Relaxed structures: P63/mmc Mg(10-10) on Ia-3 Dy2O3(110)

10 cells of Mg(10-10) on 2 of Dy2O3(110), with [0001] along [001]; the film is strained by +0.9% and −4.8% in the plane and +1.6% along its normal. The learned potential PET-MAD placed the film on the substrate, for up to three pairs of terminations. DFT then relaxed up to 6 Å on each side of the interface, with the rest of the substrate held and the rest of the film rigid, and the same atoms of each slab alone.

The strained slab of P63/mmc Mg(10-10) alone (Mg100), relaxed in r2SCAN+rVV10:
100
Lattice="6.1025 8.6302 0 -12.205 8.6302 0 0 0 25.6" pbc="T T F"
Mg 0.732 3.084 6.687
Mg -1.709 4.81 6.687
Mg -4.149 6.536 6.687
Mg 3.784 7.399 6.687
Mg -6.591 8.262 6.687
Mg 1.343 9.125 6.687
Mg -9.031 9.988 6.687
Mg -1.098 10.851 6.687
Mg -3.539 12.577 6.687
Mg -5.98 14.303 6.687
Mg -2.014 1.789 7.585
Mg -4.455 3.515 7.585
Mg -6.896 5.241 7.585
Mg 1.038 6.104 7.585
Mg -9.337 6.967 7.585
Mg -1.403 7.83 7.585
Mg -11.778 8.694 7.585
Mg -3.844 9.556 7.585
Mg -6.285 11.283 7.585
Mg -8.726 13.009 7.585
Mg -0.489 3.947 9.498
Mg -2.93 5.673 9.498
Mg -5.371 7.399 9.498
Mg 2.562 8.262 9.498
Mg -7.812 9.125 9.498
Mg 0.121 9.988 9.498
Mg -10.253 10.851 9.498
Mg -2.32 11.714 9.498
Mg -4.761 13.44 9.498
Mg -7.202 15.166 9.498
Mg -0.794 0.926 10.472
Mg -3.235 2.652 10.472
Mg -5.676 4.378 10.472
Mg 2.257 5.241 10.472
Mg -8.117 6.104 10.472
Mg -0.183 6.967 10.472
Mg -10.558 7.83 10.472
Mg -2.625 8.693 10.472
Mg -5.066 10.419 10.472
Mg -7.507 12.145 10.472
Mg 0.731 3.084 12.312
Mg -1.71 4.81 12.312
Mg -4.151 6.536 12.312
Mg 3.782 7.399 12.312
Mg -6.592 8.262 12.312
Mg 1.341 9.125 12.312
Mg -9.033 9.988 12.312
Mg -1.1 10.851 12.312
Mg -3.541 12.577 12.312
Mg -5.982 14.303 12.312
Mg -2.015 1.789 13.287
Mg -4.456 3.515 13.287
Mg -6.897 5.241 13.287
Mg 1.037 6.104 13.287
Mg -9.338 6.967 13.287
Mg -1.404 7.83 13.287
Mg -11.779 8.693 13.287
Mg -3.845 9.556 13.287
Mg -6.286 11.282 13.287
Mg -8.727 13.008 13.287
Mg -0.49 3.949 15.095
Mg -2.931 5.675 15.095
Mg -5.372 7.401 15.095
Mg 2.561 8.264 15.095
Mg -7.813 9.127 15.095
Mg 0.12 9.99 15.095
Mg -10.254 10.853 15.095
Mg -2.321 11.716 15.095
Mg -4.762 13.442 15.095
Mg -7.203 15.168 15.095
Mg -0.796 0.925 16.04
Mg -3.237 2.651 16.04
Mg -5.678 4.377 16.04
Mg 2.255 5.24 16.04
Mg -8.119 6.103 16.04
Mg -0.186 6.966 16.04
Mg -10.56 7.829 16.04
Mg -2.627 8.692 16.04
Mg -5.068 10.418 16.04
Mg -7.509 12.144 16.04
Mg 0.732 3.082 17.925
Mg -1.709 4.808 17.925
Mg -4.15 6.534 17.925
Mg 3.784 7.397 17.925
Mg -6.591 8.26 17.925
Mg 1.342 9.123 17.925
Mg -9.032 9.986 17.925
Mg -1.099 10.849 17.925
Mg -3.539 12.575 17.925
Mg -5.98 14.301 17.925
Mg -2.014 1.788 18.773
Mg -4.455 3.514 18.773
Mg -6.896 5.24 18.773
Mg 1.037 6.104 18.773
Mg -9.337 6.966 18.773
Mg -1.404 7.83 18.773
Mg -11.778 8.693 18.773
Mg -3.845 9.556 18.773
Mg -6.286 11.282 18.773
Mg -8.727 13.008 18.773

The interface (Dy80Mg100O120), relaxed in r2SCAN+rVV10:
300
Lattice="6.1025 8.6302 0 -12.205 8.6302 0 0 0 44.8" pbc="T T F"
O -5.233 5.131 6.941
Dy 1.732 5.115 6.901
O -3.74 7.994 6.869
O 5.414 7.994 6.869
O -7.06 9.449 6.858
O 2.094 9.449 6.858
Dy -1.32 13.746 6.901
O -8.284 13.761 6.941
O -0.434 5.513 7.066
Dy -1.75 7.255 7.12
Dy -7.833 11.553 7.103
Dy 1.32 11.553 7.103
O -3.485 14.143 7.066
Dy -4.801 15.885 7.12
O 2.042 3.065 7.19
O -1.009 11.695 7.19
O -2.672 3.267 7.254
Dy -4.907 9.812 7.28
Dy 4.247 9.812 7.28
O -5.723 11.897 7.254
Dy -4.766 6.594 8.484
Dy 4.388 6.594 8.484
O -9.911 8.537 8.488
O -0.758 8.537 8.488
O -7.12 6.392 8.614
O 2.034 6.392 8.614
Dy -1.495 4.277 8.739
Dy -4.546 12.907 8.739
O -0.49 2.267 8.773
Dy -7.655 8.612 8.804
Dy 1.499 8.612 8.804
O -3.541 10.897 8.773
O -2.559 6.322 8.892
O -5.611 14.952 8.892
O -5.421 8.723 9.139
O 3.733 8.723 9.139
Dy -10.522 10.642 9.091
Dy -1.368 10.642 9.091
O -8.19 10.804 9.13
O 0.964 10.804 9.13
O -5.09 5.603 10.53
Dy -1.329 7.393 10.505
O -8.141 14.234 10.53
Dy -4.38 16.023 10.505
O -2.567 3.245 10.553
O -0.474 5.253 10.636
O -5.618 11.875 10.553
O -3.526 13.883 10.636
Dy -1.348 1.363 10.716
Dy -7.429 5.671 10.732
Dy 1.725 5.671 10.732
Dy -4.399 9.993 10.716
O 2.048 3.466 10.802
O -1.004 12.096 10.802
O -8.321 7.826 10.875
O 0.833 7.826 10.875
O -11.358 9.418 10.892
O -2.204 9.418 10.892
Dy -4.761 3.39 10.954
Dy -7.813 12.021 10.954
Dy -1.722 4.454 12.346
O -5.25 8.624 12.267
O 3.904 8.624 12.267
Dy -4.774 13.084 12.346
O -2.324 6.708 12.356
O -5.375 15.338 12.356
O -8.427 10.47 12.498
O 0.727 10.47 12.498
Dy 1.526 2.158 12.587
Dy -4.577 6.473 12.587
Dy 4.577 6.473 12.587
Dy -1.526 10.788 12.587
O -0.727 2.476 12.675
O -3.779 11.106 12.675
O -6.83 6.237 12.818
O 2.324 6.237 12.818
Dy -7.431 8.491 12.828
Dy 1.722 8.491 12.828
O -3.904 4.321 12.907
O -6.955 12.951 12.907
Dy -1.329 0.94 14.215
Dy -4.38 9.57 14.215
O 2.199 3.51 14.29
O -0.852 5.114 14.301
O -0.852 12.14 14.29
O -3.904 13.744 14.301
O -11.208 9.486 14.379
O -2.054 9.486 14.379
Dy -1.722 7.273 14.455
O -8.679 7.698 14.532
O 0.475 7.698 14.532
Dy -7.825 11.588 14.455
Dy 1.329 11.588 14.455
Dy -4.774 15.904 14.455
O -4.048 7.374 14.61
O 5.106 7.374 14.61
O -6.577 9.716 14.62
O 2.576 9.716 14.62
Dy -7.825 5.533 14.696
Dy 1.329 5.533 14.696
O -3.779 4.233 16.004
O -6.83 12.863 16.004
O -0.997 2.112 16.093
Dy 1.329 2.297 16.083
O -4.048 10.743 16.093
Dy -1.722 10.927 16.083
O -6.577 6.612 16.235
O 2.576 6.612 16.235
Dy -1.526 4.315 16.324
Dy -7.628 8.63 16.324
Dy 1.526 8.63 16.324
Dy -4.577 12.945 16.324
O -8.679 10.648 16.412
O 0.475 10.648 16.412
O 0.727 4.397 16.644
Dy -4.38 6.334 16.565
O -2.054 6.518 16.555
O -2.324 13.028 16.644
Dy -7.431 14.964 16.565
O -5.106 15.148 16.555
Dy -4.38 3.097 17.952
O -8.679 7.545 18.027
O 0.475 7.545 18.027
O -11.208 9.887 18.038
O -2.054 9.887 18.038
Dy -7.432 11.727 17.952
O -6.577 9.563 18.116
O 2.576 9.563 18.116
Dy -1.329 1.357 18.192
Dy -7.431 5.672 18.192
Dy 1.722 5.672 18.192
Dy -4.38 9.987 18.192
O -2.199 3.516 18.347
O -4.048 7.774 18.269
O 5.106 7.774 18.269
O -5.25 12.146 18.347
O -5.25 5.12 18.357
Dy -10.876 7.691 18.433
Dy -1.722 7.691 18.433
O -8.301 13.75 18.357
O 0.86 4.309 19.742
O -2.217 12.939 19.736
Dy -7.818 8.779 19.83
Dy 1.312 8.769 19.805
O 0.714 11.02 19.809
O -8.396 11.046 19.858
O -2.335 6.173 19.992
Dy 4.565 6.461 20.047
Dy -10.652 10.792 20.032
Dy -1.534 10.786 20.049
O -5.375 14.775 19.973
Dy -4.587 6.488 20.068
O -6.819 6.8 20.116
O 2.316 6.79 20.142
O -0.7 1.931 20.273
Dy -1.314 4.182 20.274
O -3.808 10.54 20.316
Dy -4.375 12.791 20.301
O -9.998 8.637 20.388
O -0.868 8.638 20.394
Dy -7.394 5.275 21.688
Dy 1.729 5.262 21.696
O 2.189 9.435 21.739
O 5.231 7.789 21.759
O -7.039 9.473 21.835
O -8.175 13.813 21.838
O -5.062 5.187 21.861
O -3.969 7.827 21.879
Dy 1.361 11.619 21.896
Dy -4.801 15.882 21.912
O -2.53 3.381 21.997
Dy -1.747 7.269 21.957
Dy -7.81 11.627 22.003
O -0.959 11.684 22.044
O 2.078 3.041 22.069
O -0.486 5.384 22.082
Dy 4.37 9.82 22.122
O -5.581 12.035 22.103
O -3.504 14.022 22.097
Dy -4.825 9.866 22.233
O -6.965 6.712 23.228
O 2.049 6.487 23.506
Dy 4.355 6.621 23.547
O -0.761 8.527 23.544
O -10.103 8.616 23.544
Dy -4.819 6.636 23.588
O -0.55 2.211 23.718
Dy -1.507 4.316 23.715
Dy 1.543 8.629 23.731
O -3.468 10.817 23.717
O -2.556 6.258 23.838
Dy -7.797 8.566 23.751
Dy -4.439 12.981 23.775
O -5.656 14.879 23.779
Dy -10.575 10.708 23.936
Dy -1.249 10.652 23.921
O 1.043 10.821 23.926
O 3.76 8.714 24.002
O -8.131 10.916 24.18
O -5.577 9.048 24.319
Mg -5.023 16.242 25.132
Mg -1.493 7.401 25.199
Mg 1.417 5.66 25.299
Mg -1.453 1.21 25.363
Mg -3.893 9.512 25.399
Mg -6.475 10.538 25.62
Mg 1.644 11.392 25.737
Mg -8.551 12.361 25.767
Mg -0.647 13.239 26.07
Mg -2.912 14.87 26.347
Mg -4.057 5.804 26.903
Mg -5.936 13.559 26.909
Mg 0.956 2.88 27.014
Mg -1.808 3.889 27.042
Mg 3.877 6.782 27.016
Mg -6.43 7.648 27.018
Mg -3.4 12.018 27.043
Mg 1.252 8.304 27.066
Mg -9.147 9.249 27.069
Mg -1.091 10.148 27.128
Mg -0.384 0.296 28.238
Mg -0.095 6.01 28.526
Mg -2.488 7.867 28.596
Mg -4.861 9.729 28.619
Mg 2.996 10.301 28.652
Mg -7.397 11.34 28.666
Mg 2.518 4.596 28.826
Mg 0.633 12.188 28.762
Mg -1.771 13.974 28.915
Mg -4.322 15.618 28.859
Mg -0.386 3.147 29.777
Mg -2.808 4.877 29.775
Mg -5.201 6.669 29.788
Mg 2.665 7.478 29.807
Mg -7.684 8.373 29.799
Mg 0.203 9.146 29.808
Mg -10.124 10.129 29.819
Mg -2.201 10.939 29.837
Mg -4.662 12.66 29.816
Mg -7.056 14.459 29.768
Mg 1.18 5.299 31.588
Mg -1.261 7.025 31.588
Mg -3.702 8.751 31.588
Mg 4.231 9.614 31.588
Mg -6.143 10.477 31.588
Mg 1.79 11.34 31.588
Mg -8.584 12.203 31.588
Mg -0.651 13.066 31.588
Mg -3.092 14.792 31.588
Mg -5.533 16.518 31.588
Mg 0.875 2.278 32.564
Mg -1.566 4.004 32.564
Mg -4.007 5.73 32.564
Mg 3.926 6.593 32.564
Mg -6.448 7.456 32.564
Mg 1.485 8.319 32.564
Mg -8.889 9.182 32.564
Mg -0.956 10.045 32.564
Mg -3.396 11.771 32.564
Mg -5.838 13.497 32.564
Mg 2.4 4.438 34.372
Mg -0.041 6.164 34.372
Mg -2.482 7.89 34.372
Mg 5.451 8.753 34.372
Mg -4.923 9.616 34.372
Mg 3.01 10.479 34.372
Mg -7.364 11.342 34.372
Mg 0.569 12.205 34.372
Mg -1.872 13.931 34.372
Mg -4.313 15.657 34.372
Mg -0.347 3.14 35.317
Mg -2.788 4.866 35.317
Mg -5.229 6.592 35.317
Mg 2.704 7.455 35.317
Mg -7.67 8.318 35.317
Mg 0.263 9.181 35.317
Mg -10.111 10.044 35.317
Mg -2.178 10.907 35.317
Mg -4.619 12.633 35.317
Mg -7.06 14.359 35.317
Mg 1.181 5.297 37.202
Mg -1.26 7.023 37.202
Mg -3.701 8.749 37.202
Mg 4.232 9.612 37.202
Mg -6.142 10.475 37.202
Mg 1.791 11.338 37.202
Mg -8.583 12.201 37.202
Mg -0.65 13.064 37.202
Mg -3.091 14.79 37.202
Mg -5.531 16.517 37.202
Mg 0.875 2.277 38.05
Mg -1.565 4.003 38.05
Mg -4.006 5.729 38.05
Mg 3.927 6.593 38.05
Mg -6.447 7.455 38.05
Mg 1.486 8.319 38.05
Mg -8.888 9.181 38.05
Mg -0.955 10.045 38.05
Mg -3.396 11.771 38.05
Mg -5.837 13.497 38.05
